Relaxed structures: R-3m Sr3V2O8(01-15) on R-3m Ba3V2O8(01-15)

1 cell of Sr3V2O8(01-15) on 1 of Ba3V2O8(01-15), with [2-1-10] along [2-1-10]; the film is strained by +4.2% and +3.1% in the plane and −2.9% along its normal. The learned potential PET-MAD placed the film on the substrate, for up to three pairs of terminations. DFT then relaxed up to 6 Å on each side of the interface, with the rest of the substrate held and the rest of the film rigid, and the same atoms of each slab alone.

The interface (18 Ba, 96 O, 18 Sr and 24 V atoms), relaxed in r2SCAN+rVV10:
156
Lattice="5.7508 0 0 -2.8754 10.9198 0 0 0 50.4" pbc="T T F"
O 0.005 1.685 6.903
O 1.44 4.971 7.087
O 4.306 4.975 7.086
O 2.87 9.807 7.439
V -0.002 5.225 7.928
Ba 2.873 2.95 7.974
Ba 2.875 7.049 8.004
V 0 0.516 8.069
Ba 0.002 9.553 8.111
O 0.001 6.923 8.35
O 1.432 0.756 9.023
O 4.321 0.764 9.022
O -0.006 4.279 9.357
O 2.874 5.631 10.136
O -1.469 8.738 10.17
O 1.464 8.743 10.175
O 2.873 2.865 10.676
Ba 0 2.405 11.111
V 2.875 8.971 11.122
Ba -0.003 6.66 11.194
Ba 2.877 0.108 11.357
V 2.875 4.448 11.353
O 2.876 10.573 11.731
O 1.476 4.647 12.322
O 4.274 4.647 12.322
O 2.875 7.875 12.413
O 0 9.305 13.295
O 1.476 1.613 13.385
O 4.274 1.613 13.385
O 0 6.591 13.983
V 2.875 1.847 14.354
Ba 2.875 6.184 14.391
Ba 2.875 10.482 14.472
Ba 0 3.862 14.552
V 0 8.198 14.59
O 2.875 3.454 14.96
O 2.875 0.741 15.649
O -1.399 8.433 15.558
O 1.399 8.433 15.558
O 0 2.171 16.531
O -1.399 5.398 16.621
O 1.399 5.398 16.621
O 2.875 10.376 17.219
V 0 5.633 17.59
Ba 0 9.969 17.627
Ba 2.875 3.348 17.708
V 0 1.064 17.826
Ba 2.875 7.647 17.788
O 0 7.24 18.196
O 1.399 1.299 18.794
O 4.352 1.299 18.794
O 0 4.526 18.885
O 2.875 5.956 19.767
O -1.476 9.184 19.857
O 1.476 9.184 19.857
O 2.873 3.253 20.451
V 2.875 9.414 20.823
Ba -0.001 2.83 20.861
Ba 2.876 0.513 21.032
Ba -0.002 7.152 20.955
V 2.875 4.855 21.056
O 0 0.095 21.432
O 1.483 5.097 22.027
O 4.268 5.092 22.025
O 2.874 8.3 22.104
O -0.011 9.715 23.002
O 4.252 2.044 23.088
O 1.49 2.06 23.092
O -0.008 7.05 23.715
V 2.874 2.226 24.089
Ba 2.872 6.603 24.089
Ba 0.002 0.034 24.187
Ba 0.005 4.302 24.225
V -0.003 8.648 24.318
O 2.883 3.802 24.772
O 2.859 1.008 25.279
O -1.39 8.899 25.308
O 1.401 8.884 25.282
O -0.046 2.464 25.977
O -1.392 5.847 26.261
O 1.4 5.781 26.285
O 2.84 10.831 26.926
V 0.004 6.127 27.221
Sr -0.009 10.368 27.196
Sr 2.945 3.951 27.335
Sr 2.857 8.232 27.335
V 0.002 1.556 27.395
O 0.051 7.759 27.749
O 1.44 1.918 28.279
O 4.382 1.964 28.36
O -0.062 5.074 28.545
O 2.868 6.538 29.057
O -1.5 9.659 29.2
O 1.45 9.727 29.253
O 2.838 3.892 29.87
Sr 0.023 3.341 30.226
V 2.876 10.017 30.176
Sr 2.878 1.238 30.325
Sr -0.011 7.79 30.3
V 2.868 5.521 30.408
O 0.05 0.727 30.709
O -1.49 5.848 31.367
O 1.482 5.861 31.369
O 2.883 8.994 31.518
O 0.006 10.447 32.049
O 1.478 2.682 32.213
O 4.285 2.676 32.211
O 0.008 7.805 32.831
V 2.883 2.972 33.181
Sr 2.882 7.271 33.234
Sr 0.008 0.733 33.283
Sr 0.006 5.12 33.338
V 0.007 9.415 33.392
O 2.888 4.582 33.742
O -1.397 9.706 34.36
O 1.413 9.71 34.357
O 2.883 1.94 34.523
O 0.006 3.393 35.054
O -1.397 6.548 35.218
O 1.41 6.542 35.216
O 0.008 0.751 35.836
Sr 2.882 0.217 36.239
V 0.008 6.838 36.185
Sr 2.884 4.599 36.288
Sr 2.881 8.986 36.343
V 0.007 2.361 36.397
O 0.013 8.448 36.747
O 1.413 2.656 37.362
O 4.354 2.652 37.364
O 0.007 5.806 37.528
O 2.882 7.259 38.059
O -1.466 10.408 38.22
O 1.478 10.414 38.223
O 3.158 4.634 38.888
Sr -0.02 4.049 39.194
V 2.872 10.69 39.189
Sr -0.019 8.529 39.341
Sr 2.888 1.885 39.384
V 2.861 6.245 39.407
O -0.06 1.371 39.85
O 1.289 6.343 40.104
O 2.829 9.509 40.381
O -1.66 6.748 40.516
O -0.157 10.86 40.874
O 1.621 3.459 41.06
O 4.413 3.613 41.795
Sr 0.041 5.786 42.094
O 0.277 8.307 42.077
V 2.754 3.868 42.327
Sr 0.361 1.434 42.396
Sr 2.88 8.323 42.4
V 0.095 10.037 42.359
O 2.493 5.517 42.821
O 1.552 10.545 43.047
O -1.335 10.236 43.248
O 2.277 2.787 43.494

The strained slab of R-3m Sr3V2O8(01-15) alone (48 O, 18 Sr and 12 V atoms), relaxed in r2SCAN+rVV10:
78
Lattice="5.7508 0 0 -2.8754 10.9198 0 0 0 30.72" pbc="T T F"
O -0.623 2.503 6.653
O -1.392 5.957 6.956
O 1.491 5.633 7.141
O 2.432 10.715 7.362
V -0.147 1.44 7.834
Sr 3.172 3.821 7.757
V 0.046 6.177 7.829
Sr 2.839 7.874 7.78
O 0.247 7.91 8.071
Sr 0.011 10.418 8.053
O 1.529 1.672 8.334
O 4.495 1.889 9.111
O -0.211 5.424 9.348
O -1.69 9.459 9.632
O 2.707 6.75 9.834
O 1.258 9.893 10.061
O 2.715 3.936 10.276
V 2.842 9.989 10.744
Sr 0.001 3.443 10.79
Sr -0.035 7.698 10.835
Sr 2.844 1.273 10.963
V 2.793 5.519 10.981
O 0.283 0.681 11.255
O 1.426 5.753 11.988
O 4.194 5.768 11.955
O 2.882 8.993 12.102
O 0.006 10.446 12.633
O 1.478 2.681 12.797
O 4.285 2.676 12.794
O 0.008 7.804 13.415
V 2.883 2.971 13.765
Sr 2.882 7.271 13.818
Sr 0.008 0.733 13.867
Sr 0.006 5.12 13.922
V 0.007 9.414 13.976
O 2.888 4.581 14.326
O -1.397 9.706 14.943
O 1.412 9.709 14.941
O 2.882 1.94 15.107
O 0.006 3.393 15.638
O -1.398 6.547 15.802
O 1.409 6.542 15.799
O 0.007 0.751 16.419
Sr 2.882 0.217 16.823
V 0.008 6.837 16.769
Sr 2.883 4.599 16.872
Sr 2.881 8.986 16.927
V 0.007 2.361 16.981
O 0.012 8.447 17.331
O 1.412 2.655 17.946
O 4.354 2.652 17.948
O 0.007 5.806 18.112
O 2.881 7.258 18.643
O -1.466 10.408 18.804
O 1.478 10.413 18.807
O 3.158 4.633 19.471
Sr -0.02 4.048 19.778
V 2.872 10.69 19.773
Sr -0.019 8.528 19.925
Sr 2.888 1.884 19.968
V 2.861 6.244 19.99
O -0.061 1.371 20.433
O 1.288 6.342 20.688
O 2.829 9.509 20.965
O -1.66 6.747 21.1
O -0.158 10.859 21.458
O 1.621 3.459 21.644
O 4.413 3.612 22.379
Sr 0.041 5.785 22.678
O 0.277 8.306 22.661
V 2.754 3.867 22.911
V 0.095 10.037 22.943
Sr 0.36 1.433 22.979
Sr 2.88 8.322 22.984
O 2.492 5.516 23.405
O 1.552 10.545 23.631
O -1.335 10.235 23.832
O 2.276 2.786 24.078
